Relaxed point defects in Li2NbTaO4 (P-6m2)

Each is one defect in a periodic cell, named by the atoms that it adds and removes. Nearby atoms may have rearranged, and its site needn't be the most stable one. Unless it was free, the lattice is the bulk crystal's, which may come from another functional.

One interstitial H atom (HLi24Nb12O48Ta12, charge +1), loosely relaxed in r2SCAN:
97
Lattice="8.6905 5.0174 0 0 10.0349 0 0 0 10.458" pbc="T T T"
Nb 4.36 4.171 0
Nb 0.014 6.684 -0.001
Nb 5.808 6.682 -0.001
Nb 1.463 9.191 0
Nb 4.361 9.19 0
Nb 7.259 9.189 -0.001
Nb 2.912 11.699 -0.001
Nb 5.809 11.698 0
Nb 7.256 14.207 -0.001
O 0.014 3.336 1.348
O 2.91 3.337 1.348
O 1.461 5.847 1.347
O 4.359 5.846 1.349
O 7.255 5.845 1.348
O 0.013 8.355 1.349
O 2.911 8.355 1.348
O 5.808 8.354 1.348
O 1.461 10.863 1.348
O 4.36 10.862 1.348
O 7.256 10.863 1.348
O 5.807 13.371 1.349
Li 1.453 2.508 2.584
Li 0.026 5.029 2.587
Li 2.9 5.023 2.586
Li 5.809 5.009 2.596
Li 1.464 7.517 2.596
Li 4.361 7.512 2.598
Li 7.245 7.499 2.587
Li 2.93 10.029 2.589
Li 5.809 10.026 2.598
Li 4.368 12.518 2.59
Li 7.261 12.536 2.598
Li 8.688 15.047 2.586
O 0.004 1.656 3.897
O 1.465 4.186 3.897
O 4.37 4.175 3.906
O 0.017 6.677 3.899
O 2.914 6.677 3.899
O 5.813 6.682 3.899
O 1.466 9.18 3.906
O 4.359 9.192 3.901
O 7.25 9.194 3.904
O 2.927 11.69 3.898
O 5.806 11.699 3.901
O 7.262 14.208 3.9
H 1.462 2.5 5.224
Ta 2.974 3.373 5.227
Ta 1.463 5.848 5.228
Ta 7.254 5.845 5.228
Ta 4.37 5.857 5.228
Ta 0.009 8.338 5.228
Ta 2.918 8.337 5.229
Ta 5.791 8.356 5.228
Ta 8.639 8.392 5.228
Ta 1.462 10.79 5.227
Ta 4.36 10.862 5.229
Ta 7.246 10.875 5.228
Ta 5.825 13.373 5.229
O 0.007 1.658 6.555
O 1.465 4.184 6.555
O 4.369 4.175 6.551
O 0.017 6.676 6.557
O 2.914 6.676 6.558
O 5.814 6.682 6.558
O 1.466 9.182 6.551
O 4.359 9.191 6.557
O 7.251 9.193 6.553
O 2.923 11.693 6.556
O 5.807 11.699 6.558
O 7.263 14.209 6.558
Li 1.464 2.5 7.866
Li 0.018 5.025 7.87
Li 2.909 5.025 7.869
Li 5.817 5.017 7.861
Li 1.46 7.506 7.861
Li 4.362 7.519 7.859
Li 7.246 7.507 7.87
Li 2.924 10.019 7.871
Li 5.803 10.03 7.862
Li 4.373 12.529 7.872
Li 7.256 12.533 7.859
Li 8.69 15.037 7.869
O 0.013 3.337 9.107
O 2.911 3.337 9.108
O 1.461 5.848 9.108
O 4.359 5.845 9.108
O 7.254 5.845 9.108
O 0.013 8.355 9.108
O 2.911 8.356 9.108
O 5.808 8.354 9.108
O 1.462 10.862 9.107
O 4.36 10.862 9.109
O 7.256 10.863 9.108
O 5.806 13.371 9.108
Nb 0.015 1.664 10.457
Nb 1.464 4.173 10.456
Nb 2.911 6.683 10.457

One interstitial H atom (HLi24Nb12O48Ta12, charge -1), relaxed in r2SCAN:
97
Lattice="8.6905 5.0174 0 0 10.0349 0 0 0 10.458" pbc="T T T"
O 1.448 10.866 1.234
O 0.002 3.338 1.329
O 2.893 3.338 1.33
O 5.797 3.346 1.342
O 1.447 5.847 1.343
O 4.344 5.853 1.348
O 7.247 5.853 1.328
O 0.003 8.365 1.328
O 2.892 8.366 1.33
O 5.788 8.363 1.344
O 4.34 10.87 1.328
O 7.24 10.869 1.347
Li 0.009 0.02 2.649
Li 1.431 2.506 2.648
Li 2.903 5.004 2.64
Li 5.801 5.026 2.639
Li 1.446 7.476 2.616
Li 4.333 7.527 2.641
Li 7.195 7.553 2.614
Li 2.84 10.013 2.645
Li 5.778 10.046 2.641
Li 8.682 10.025 2.64
Li 7.254 12.545 2.638
Li 4.38 12.558 2.617
H 1.434 0.852 3.314
O 1.449 4.189 3.892
O 4.366 4.207 3.914
O 7.236 4.178 3.89
O 2.912 6.66 3.915
O 5.76 6.695 3.914
O 8.438 6.837 3.895
O 1.459 8.927 3.897
O 4.354 9.193 3.899
O 7.221 9.227 3.915
O 5.827 11.711 3.915
O 8.68 11.678 3.91
O 3.135 11.839 3.909
Ta 1.458 10.871 5.095
Ta 2.913 3.354 5.241
Ta 5.808 3.354 5.249
Ta 1.447 5.839 5.248
Ta 7.226 5.867 5.237
Ta 0.001 8.346 5.237
Ta 2.894 8.344 5.244
Ta 8.671 8.37 5.238
Ta 4.361 10.883 5.244
Ta 4.345 5.854 5.257
Ta 5.78 8.37 5.252
Ta 7.242 10.873 5.257
O 0.019 1.662 6.539
O 2.889 1.67 6.548
O 1.447 9.211 6.543
O 1.448 4.174 6.577
O 4.356 4.183 6.597
O 7.251 4.186 6.576
O 0.005 6.683 6.595
O 2.894 6.681 6.596
O 5.789 6.695 6.599
O 4.342 9.201 6.582
O 7.236 9.201 6.598
O 5.803 11.715 6.597
Li 1.449 2.487 7.791
Li 0.003 5.013 7.834
Li 2.895 5.014 7.835
Li 5.798 5.017 7.835
Li 1.449 7.521 7.826
Li 4.345 7.529 7.836
Li 7.241 7.526 7.825
Li 0.019 10.044 7.789
Li 2.879 10.045 7.791
Li 5.792 10.033 7.835
Li 4.35 12.545 7.828
Li 7.246 12.547 7.834
O 1.448 0.835 9.069
O 5.795 3.346 9.111
O 2.901 3.35 9.098
O 1.447 5.848 9.11
O 4.343 5.853 9.111
O 7.232 5.854 9.096
O 2.899 8.352 9.096
O 5.79 8.363 9.11
O 8.684 8.367 9.097
O 4.353 10.872 9.096
O 7.241 10.869 9.111
O 8.685 13.37 9.096
Nb 1.449 4.176 10.449
Nb 8.689 6.688 10.424
Nb 1.448 9.193 10.423
Nb 4.343 9.199 10.448
Nb 2.901 11.706 10.425
Nb 7.245 14.216 10.448
Nb 4.348 4.181 10.454
Nb 0 6.685 10.453
Nb 2.896 6.685 10.454
Nb 5.791 6.689 10.453
Nb 7.24 9.198 10.454
Nb 5.797 11.707 10.453

One interstitial H atom (HLi24Nb12O48Ta12, atomic moments summing to 0.7 μB), loosely relaxed in r2SCAN:
97
Lattice="8.6905 5.0174 0 0 10.0349 0 0 0 10.458" pbc="T T T"
O 0.002 3.34 1.34
O 2.892 3.34 1.339
O 5.796 3.347 1.344
O 1.446 5.848 1.345
O 4.344 5.853 1.346
O 7.246 5.852 1.339
O 0 8.366 1.339
O 2.893 8.366 1.338
O 5.788 8.363 1.346
O 1.446 10.869 1.285
O 4.339 10.87 1.338
O 7.241 10.869 1.345
Li 1.442 2.556 2.603
Li 2.902 5.016 2.625
Li 5.791 5.02 2.624
Li 8.65 5.001 2.602
Li 1.446 7.494 2.609
Li 4.343 7.521 2.625
Li 7.214 7.542 2.609
Li 2.909 10 2.602
Li 5.789 10.04 2.624
Li 8.683 10.035 2.625
Li 7.243 12.54 2.623
Li 4.367 12.552 2.608
H 1.438 0.845 3.372
O 1.45 4.184 3.899
O 4.358 4.198 3.914
O 7.24 4.179 3.897
O 2.908 6.671 3.914
O 5.774 6.692 3.913
O 8.509 6.795 3.913
O 1.455 8.997 3.911
O 4.348 9.198 3.9
O 7.231 9.217 3.914
O 5.815 11.708 3.912
O 8.683 11.69 3.911
O 3.074 11.805 3.914
Ta 1.45 10.871 5.122
Ta 5.803 3.35 5.242
Ta 2.918 3.353 5.237
Ta 1.446 5.845 5.242
Ta 4.346 5.854 5.247
Ta 7.221 5.866 5.237
Ta 0 8.341 5.235
Ta 2.895 8.34 5.238
Ta 5.781 8.368 5.243
Ta 8.668 8.373 5.238
Ta 4.364 10.885 5.238
Ta 7.241 10.875 5.247
O 0.013 1.665 6.522
O 1.449 9.21 6.524
O 2.888 11.7 6.526
O 1.451 4.168 6.565
O 4.352 4.183 6.581
O 0.002 6.686 6.581
O 2.896 6.684 6.582
O 5.792 6.693 6.583
O 4.335 9.206 6.568
O 7.238 9.2 6.582
O 5.799 11.712 6.583
O 7.255 14.222 6.565
Li 1.45 2.494 7.814
Li 4.357 2.515 7.843
Li 0.001 5.012 7.845
Li 2.897 5.014 7.846
Li 5.797 5.019 7.846
Li 1.449 7.512 7.842
Li 4.342 7.528 7.846
Li 7.231 7.533 7.843
Li 0.013 10.04 7.813
Li 2.885 10.041 7.815
Li 5.791 10.036 7.847
Li 7.245 12.545 7.846
O 1.446 0.836 9.08
O 2.898 3.347 9.098
O 5.794 3.346 9.108
O 1.446 5.848 9.107
O 4.344 5.853 9.112
O 7.237 5.855 9.097
O 2.896 8.357 9.098
O 5.789 8.363 9.107
O 8.686 8.364 9.097
O 4.347 10.872 9.098
O 7.241 10.869 9.112
O 8.688 13.374 9.097
Nb 2.896 1.672 10.437
Nb 8.689 6.689 10.436
Nb 1.447 9.196 10.435
Nb 4.342 9.2 10.45
Nb 7.246 14.217 10.449
Nb 1.448 4.175 10.45
Nb 4.344 4.176 10.455
Nb 0.004 6.692 10.455
Nb 2.892 6.689 10.455
Nb 5.8 6.69 10.455
Nb 7.243 9.19 10.455
Nb 5.79 11.708 10.455
